Relaxed structures from a DFT study of these cases:
- MoCl5 adsorbed on a full inhibitor layer of bis(dimethylamino)dimethylsilane (bound by SiMe2(NMe2)2 → SiC6H17N2* + ½ H2; 1.9 per nm²) on bare Ru(0001)
- the reaction MoCl5 → MoCl4* + Cl* at a full inhibitor layer of bis(dimethylamino)dimethylsilane (bound by SiMe2(NMe2)2 → SiC6H17N2* + ½ H2; 1.9 per nm²) on bare Ru(0001)
- MoCl5 adsorbed on a full inhibitor layer of bis(dimethylamino)dimethylsilane (bound by SiMe2(NMe2)2 → SiC6H17N2* + ½ H2; 1.9 per nm²), less one molecule per cell, on bare Ru(0001)
- the reaction MoCl5 → MoCl4* + Cl* at a full inhibitor layer of bis(dimethylamino)dimethylsilane (bound by SiMe2(NMe2)2 → SiC6H17N2* + ½ H2; 1.9 per nm²), less one molecule per cell, on bare Ru(0001)

They can include metastable forms and reference structures, such as a clean host or a free molecule. Learned potentials proposed many of the starting structures, and made any amorphous part.

A slab (C12Cl5H34MoN4Ru100Si2, net moment 0.4 μB), relaxed in r2SCAN+rVV10 with the first 50 atoms held:
158
Lattice="13.485 0 0 -6.7425 11.6784 0 0 0 25" pbc="T T F"
Ru 0 1.557 6
Ru 2.697 1.557 6
Ru 5.394 1.557 6
Ru 8.091 1.557 6
Ru 10.788 1.557 6
Ru -1.349 3.893 6
Ru 1.348 3.893 6
Ru 4.045 3.893 6
Ru 6.742 3.893 6
Ru 9.439 3.893 6
Ru -2.697 6.229 6
Ru 0 6.229 6
Ru 2.697 6.229 6
Ru 5.394 6.229 6
Ru 8.091 6.229 6
Ru -4.046 8.564 6
Ru -1.349 8.564 6
Ru 1.348 8.564 6
Ru 4.045 8.564 6
Ru 6.742 8.564 6
Ru -5.394 10.9 6
Ru -2.697 10.9 6
Ru 0 10.9 6
Ru 2.697 10.9 6
Ru 5.394 10.9 6
Ru 1.348 0.779 8.126
Ru 4.045 0.779 8.126
Ru 6.742 0.779 8.126
Ru 9.439 0.779 8.126
Ru 12.136 0.779 8.126
Ru 0 3.114 8.126
Ru 2.697 3.114 8.126
Ru 5.394 3.114 8.126
Ru 8.091 3.114 8.126
Ru 10.788 3.114 8.126
Ru -1.349 5.45 8.126
Ru 1.348 5.45 8.126
Ru 4.045 5.45 8.126
Ru 6.742 5.45 8.126
Ru 9.439 5.45 8.126
Ru -2.697 7.786 8.126
Ru 0 7.786 8.126
Ru 2.697 7.786 8.126
Ru 5.394 7.786 8.126
Ru 8.091 7.786 8.126
Ru -4.046 10.121 8.126
Ru -1.349 10.121 8.126
Ru 1.348 10.121 8.126
Ru 4.045 10.121 8.126
Ru 6.742 10.121 8.126
Ru 8.086 1.552 10.249
Ru -2.697 6.225 10.247
Ru 2.704 6.23 10.239
Ru 5.406 6.228 10.23
Ru -4.035 8.544 10.238
Ru 1.344 8.561 10.24
Ru 4.039 8.573 10.246
Ru 6.743 8.567 10.248
Ru -5.419 10.917 10.189
Ru -2.678 10.903 10.238
Ru 0 10.895 10.232
Ru -0.01 1.566 10.309
Ru 2.69 1.565 10.256
Ru 5.402 1.554 10.255
Ru 10.804 1.554 10.251
Ru -1.332 3.876 10.268
Ru 1.34 3.883 10.263
Ru 4.066 3.889 10.251
Ru 6.732 3.907 10.282
Ru 9.448 3.89 10.265
Ru -0.004 6.236 10.251
Ru 8.092 6.22 10.281
Ru -1.365 8.574 10.277
Ru 2.701 10.892 10.252
Ru 5.395 10.909 10.275
Ru -4.008 10.102 12.205
Ru 6.776 0.748 12.269
Ru 1.39 0.754 12.306
Ru 4.03 0.8 12.294
Ru 9.409 0.759 12.27
Ru 8.095 3.117 12.275
Ru 10.752 3.139 12.329
Ru 2.734 3.153 12.307
Ru 4.015 5.434 12.284
Ru 9.43 5.435 12.293
Ru -1.333 5.454 12.268
Ru 1.343 5.503 12.268
Ru 0.042 7.773 12.278
Ru 2.667 7.805 12.285
Ru 5.356 7.794 12.28
Ru 8.071 7.801 12.294
Ru 1.383 10.113 12.283
Ru 4.025 10.089 12.281
Ru 6.757 10.106 12.292
Ru 12.097 0.769 12.405
Ru 0.015 3.13 12.416
Ru 5.44 3.053 12.378
Ru 6.706 5.492 12.389
Ru -2.684 7.757 12.446
Ru -1.319 10.115 12.439
C 3.473 4.662 14.191
H 3.145 3.58 14.25
H 5.862 7.916 14.262
Cl 2.778 0.309 14.371
C 10.441 3.411 14.433
H 7.742 3.465 14.366
Cl 7.975 9.08 14.435
H 9.637 0.834 14.518
Mo -3.075 9.628 14.494
H -1.088 5.195 14.556
N 11.775 0.779 14.684
H 2.706 5.241 14.717
N 6.258 5.833 14.686
H 3.607 10.892 14.708
H 7.437 1.747 14.791
N 5.74 2.974 14.756
H 9.521 2.956 14.794
N -0.13 3.306 14.807
H 10.429 4.454 14.773
H 4.433 6.967 14.771
Cl -2.572 7.306 14.827
Cl -0.73 10.186 14.769
H 0.648 5.277 14.862
C 5.506 7.094 14.922
C 10.43 0.26 15.025
C 7.164 2.784 15.01
H 0.261 0.085 15.075
Si 5.068 4.57 15.12
C -0.269 4.743 15.123
H 5.75 10.537 15.096
H 5.261 0.972 15.217
Si 11.809 2.504 15.209
H 8.183 5.091 15.226
H 8.003 6.824 15.344
C 5.983 11.563 15.382
H 1.141 1.751 15.5
H 1.863 3.353 15.492
C 7.496 5.879 15.511
C 5.052 1.969 15.598
H 3.979 2.127 15.601
C 0.95 2.8 15.682
H 5.684 7.473 15.934
H 10.24 0.308 16.106
H 7.436 3.007 16.054
H -0.472 4.91 16.19
H 5.894 11.653 16.471
H 5.417 2.033 16.63
H 7.263 5.797 16.579
H 0.691 2.943 16.737
Cl -3.441 9.972 16.862
C 4.79 4.717 16.972
C 11.633 2.498 17.086
H 4.534 5.743 17.247
H 3.957 4.084 17.281
H 10.614 2.21 17.355
H -1.71 3.511 17.472
H 12.316 1.841 17.626
H 5.66 4.425 17.566

A slab (C12Cl5H34MoN4Ru100Si2, net moment 0.6 μB), relaxed in r2SCAN+rVV10 with the first 50 atoms held:
158
Lattice="13.485 0 0 -6.7425 11.6784 0 0 0 25" pbc="T T F"
Ru 0 1.557 6
Ru 2.697 1.557 6
Ru 5.394 1.557 6
Ru 8.091 1.557 6
Ru 10.788 1.557 6
Ru -1.349 3.893 6
Ru 1.348 3.893 6
Ru 4.045 3.893 6
Ru 6.742 3.893 6
Ru 9.439 3.893 6
Ru -2.697 6.229 6
Ru 0 6.229 6
Ru 2.697 6.229 6
Ru 5.394 6.229 6
Ru 8.091 6.229 6
Ru -4.046 8.564 6
Ru -1.349 8.564 6
Ru 1.348 8.564 6
Ru 4.045 8.564 6
Ru 6.742 8.564 6
Ru -5.394 10.9 6
Ru -2.697 10.9 6
Ru 0 10.9 6
Ru 2.697 10.9 6
Ru 5.394 10.9 6
Ru 1.348 0.779 8.126
Ru 4.045 0.779 8.126
Ru 6.742 0.779 8.126
Ru 9.439 0.779 8.126
Ru 12.136 0.779 8.126
Ru 0 3.114 8.126
Ru 2.697 3.114 8.126
Ru 5.394 3.114 8.126
Ru 8.091 3.114 8.126
Ru 10.788 3.114 8.126
Ru -1.349 5.45 8.126
Ru 1.348 5.45 8.126
Ru 4.045 5.45 8.126
Ru 6.742 5.45 8.126
Ru 9.439 5.45 8.126
Ru -2.697 7.786 8.126
Ru 0 7.786 8.126
Ru 2.697 7.786 8.126
Ru 5.394 7.786 8.126
Ru 8.091 7.786 8.126
Ru -4.046 10.121 8.126
Ru -1.349 10.121 8.126
Ru 1.348 10.121 8.126
Ru 4.045 10.121 8.126
Ru 6.742 10.121 8.126
Ru 8.077 1.56 10.25
Ru -1.34 3.889 10.244
Ru 9.441 3.903 10.245
Ru 2.699 6.223 10.244
Ru 5.397 6.215 10.245
Ru 8.088 6.226 10.244
Ru 6.747 8.563 10.247
Ru -5.405 10.903 10.232
Ru -2.709 10.91 10.201
Ru 0.013 10.911 10.208
Ru 2.71 10.899 10.248
Ru 5.392 10.898 10.239
Ru -0.005 1.569 10.276
Ru 2.699 1.558 10.258
Ru 5.394 1.568 10.298
Ru 10.807 1.559 10.25
Ru 1.339 3.887 10.276
Ru 4.054 3.889 10.262
Ru 6.721 3.896 10.289
Ru -2.694 6.241 10.268
Ru -0.009 6.237 10.271
Ru -4.037 8.561 10.276
Ru -1.348 8.56 10.258
Ru 1.342 8.566 10.28
Ru 4.043 8.565 10.255
Ru -1.34 10.154 12.238
Ru 4.046 0.721 12.308
Ru 6.754 0.741 12.319
Ru 1.354 0.796 12.272
Ru 9.474 0.807 12.283
Ru 2.67 3.108 12.296
Ru 8.086 3.131 12.273
Ru 10.735 3.083 12.289
Ru -1.36 5.425 12.304
Ru 1.355 5.432 12.272
Ru 9.424 5.441 12.266
Ru 4.013 5.499 12.327
Ru 2.712 7.798 12.289
Ru 5.403 7.821 12.264
Ru 8.083 7.802 12.274
Ru -4.068 10.139 12.305
Ru 1.377 10.15 12.306
Ru 4.061 10.088 12.28
Ru 6.752 10.087 12.261
Ru 12.178 0.698 12.363
Ru -0.034 3.135 12.406
Ru 5.362 3.125 12.411
Ru 6.763 5.487 12.381
Ru -2.734 7.768 12.417
Ru 0.062 7.773 12.403
C 10.098 2.272 14.191
H 9.656 1.237 14.286
H -2.314 4.64 14.428
H -0.708 5.483 14.363
C 3.831 5.9 14.438
H 3.004 3.454 14.452
Mo -1.229 9.251 14.494
Cl -3.202 10.953 14.484
Cl 0.643 11.055 14.472
N 12.333 0.496 14.648
H 0.939 0.874 14.56
H 9.383 2.901 14.726
N 5.104 3.23 14.697
N -0.604 3.387 14.711
N 6.777 5.693 14.654
H 3.912 6.964 14.703
H 7.741 7.58 14.707
H 5.969 7.67 14.711
H 3.559 1.797 14.837
H 8.865 5.455 14.786
H 2.871 5.57 14.848
Cl -2.914 7.579 14.839
Cl 0.571 7.65 14.784
H 5.049 10.144 14.795
H -6.256 10.854 14.794
C -1.305 4.683 14.852
C 3.714 2.854 15.043
H 7.924 3.975 15.034
H 3.69 11.25 15.021
C 0.23 0.205 15.069
Si 11.693 2.099 15.102
H 6.994 2.318 15.064
C 6.827 7.107 15.091
Si 5.218 4.968 15.173
C 7.957 5.038 15.24
C 4.748 11.102 15.238
H 5.607 1.272 15.281
H 1.181 4.322 15.261
C 5.974 2.285 15.44
H 1.176 2.575 15.537
C 0.575 3.476 15.593
H -1.383 5.008 15.898
H 3.494 3.034 16.105
H 0.357 0.315 16.156
H 6.851 7.176 16.187
H 8.008 5.202 16.324
H 4.89 11.053 16.324
H 5.961 2.489 16.517
H 0.279 3.659 16.633
Cl -1.219 9.813 16.834
C 11.457 2.144 16.961
C 5.228 5.024 17.055
H 10.617 1.509 17.251
H 11.222 3.159 17.294
H 5.153 6.065 17.379
H 12.335 1.813 17.522
H 4.359 4.511 17.471
H 6.116 4.595 17.524

A slab (C12Cl5H34MoN4Ru100Si2, net moment 0.7 μB), relaxed in r2SCAN+rVV10 with the first 50 atoms held:
158
Lattice="13.485 0 0 -6.7425 11.6784 0 0 0 25" pbc="T T F"
Ru 0 1.557 6
Ru 2.697 1.557 6
Ru 5.394 1.557 6
Ru 8.091 1.557 6
Ru 10.788 1.557 6
Ru -1.349 3.893 6
Ru 1.348 3.893 6
Ru 4.045 3.893 6
Ru 6.742 3.893 6
Ru 9.439 3.893 6
Ru -2.697 6.229 6
Ru 0 6.229 6
Ru 2.697 6.229 6
Ru 5.394 6.229 6
Ru 8.091 6.229 6
Ru -4.046 8.564 6
Ru -1.349 8.564 6
Ru 1.348 8.564 6
Ru 4.045 8.564 6
Ru 6.742 8.564 6
Ru -5.394 10.9 6
Ru -2.697 10.9 6
Ru 0 10.9 6
Ru 2.697 10.9 6
Ru 5.394 10.9 6
Ru 1.348 0.779 8.126
Ru 4.045 0.779 8.126
Ru 6.742 0.779 8.126
Ru 9.439 0.779 8.126
Ru 12.136 0.779 8.126
Ru 0 3.114 8.126
Ru 2.697 3.114 8.126
Ru 5.394 3.114 8.126
Ru 8.091 3.114 8.126
Ru 10.788 3.114 8.126
Ru -1.349 5.45 8.126
Ru 1.348 5.45 8.126
Ru 4.045 5.45 8.126
Ru 6.742 5.45 8.126
Ru 9.439 5.45 8.126
Ru -2.697 7.786 8.126
Ru 0 7.786 8.126
Ru 2.697 7.786 8.126
Ru 5.394 7.786 8.126
Ru 8.091 7.786 8.126
Ru -4.046 10.121 8.126
Ru -1.349 10.121 8.126
Ru 1.348 10.121 8.126
Ru 4.045 10.121 8.126
Ru 6.742 10.121 8.126
Ru 8.081 1.57 10.236
Ru 2.705 6.223 10.247
Ru 5.4 6.218 10.241
Ru 8.088 6.229 10.249
Ru 6.748 8.568 10.246
Ru -5.401 10.903 10.238
Ru -2.689 10.899 10.243
Ru -0.009 10.898 10.21
Ru 2.706 10.893 10.236
Ru 5.394 10.904 10.249
Ru -0.008 1.566 10.278
Ru 2.688 1.553 10.252
Ru 5.386 1.559 10.268
Ru 10.806 1.563 10.262
Ru -1.341 3.881 10.256
Ru 1.344 3.888 10.265
Ru 4.058 3.891 10.253
Ru 6.728 3.9 10.28
Ru 9.443 3.894 10.256
Ru -2.696 6.224 10.253
Ru -0.006 6.232 10.261
Ru -4.03 8.575 10.277
Ru -1.346 8.573 10.255
Ru 1.334 8.558 10.264
Ru 4.042 8.567 10.252
Ru 1.366 0.793 12.277
Ru 4.043 0.778 12.284
Ru 6.752 0.768 12.291
Ru 9.423 0.76 12.255
Ru 2.677 3.101 12.277
Ru 8.093 3.139 12.279
Ru 10.732 3.103 12.326
Ru -1.358 5.43 12.288
Ru 9.425 5.439 12.269
Ru 1.36 5.46 12.264
Ru 4.01 5.481 12.322
Ru 2.707 7.795 12.282
Ru 5.392 7.821 12.266
Ru 8.081 7.801 12.269
Ru 1.374 10.133 12.277
Ru 4.071 10.079 12.28
Ru 6.738 10.095 12.265
Ru 12.138 0.738 12.367
Ru 0.016 3.129 12.411
Ru 5.378 3.111 12.386
Ru 6.751 5.491 12.384
Ru -2.74 7.739 12.367
Ru 0.045 7.769 12.357
Ru -4.082 10.146 12.351
Ru -1.348 10.169 12.428
Cl 1.396 11.643 14.211
H -1.608 4.996 14.328
C 10.335 2.94 14.437
C 3.717 5.73 14.43
H 0.878 0.655 14.504
H 3.148 2.995 14.537
Mo -1.679 9.402 14.522
N 12.24 0.616 14.636
H 5.691 7.64 14.615
H 9.491 2.293 14.702
N 5.249 3.151 14.662
N -0.275 3.378 14.738
H 0.094 5.46 14.71
N 6.661 5.73 14.66
H 7.466 7.688 14.736
H 4.538 10.408 14.731
H 6.891 10.726 14.704
H 4.001 1.45 14.773
H 2.779 5.295 14.788
H 3.698 6.778 14.755
Cl -2.89 7.321 14.781
Cl 0.364 8.07 14.782
Cl -3.891 10.409 14.795
H 7.277 2.557 14.874
H 10.14 3.919 14.886
C -0.718 4.77 14.943
H 8.736 5.786 14.927
C 0.077 0.1 15.009
C 3.982 2.509 15.053
H 8.041 4.175 15.059
C 6.566 7.151 15.063
H 10.26 0.095 15.222
H 6.09 1.312 15.221
Si 11.861 2.283 15.178
Si 5.16 4.882 15.159
C 6.311 2.37 15.336
H 1.633 3.973 15.349
C 7.886 5.216 15.302
C 4.523 11.37 15.265
H 1.348 2.238 15.511
C 0.898 3.219 15.618
H -1.029 4.964 15.981
H 0.248 0.149 16.095
H 3.812 2.561 16.139
H 6.498 7.245 16.156
H 4.795 11.188 16.312
H 6.358 2.592 16.408
H 7.846 5.34 16.392
Cl -1.02 10.699 16.371
H 0.625 3.377 16.668
C 5.114 4.919 17.041
C 11.772 2.221 17.055
H 10.835 1.745 17.354
H 4.257 4.35 17.411
H 4.962 5.949 17.372
H -0.896 1.676 17.536
H -1.725 3.231 17.474
H 6.003 4.536 17.543
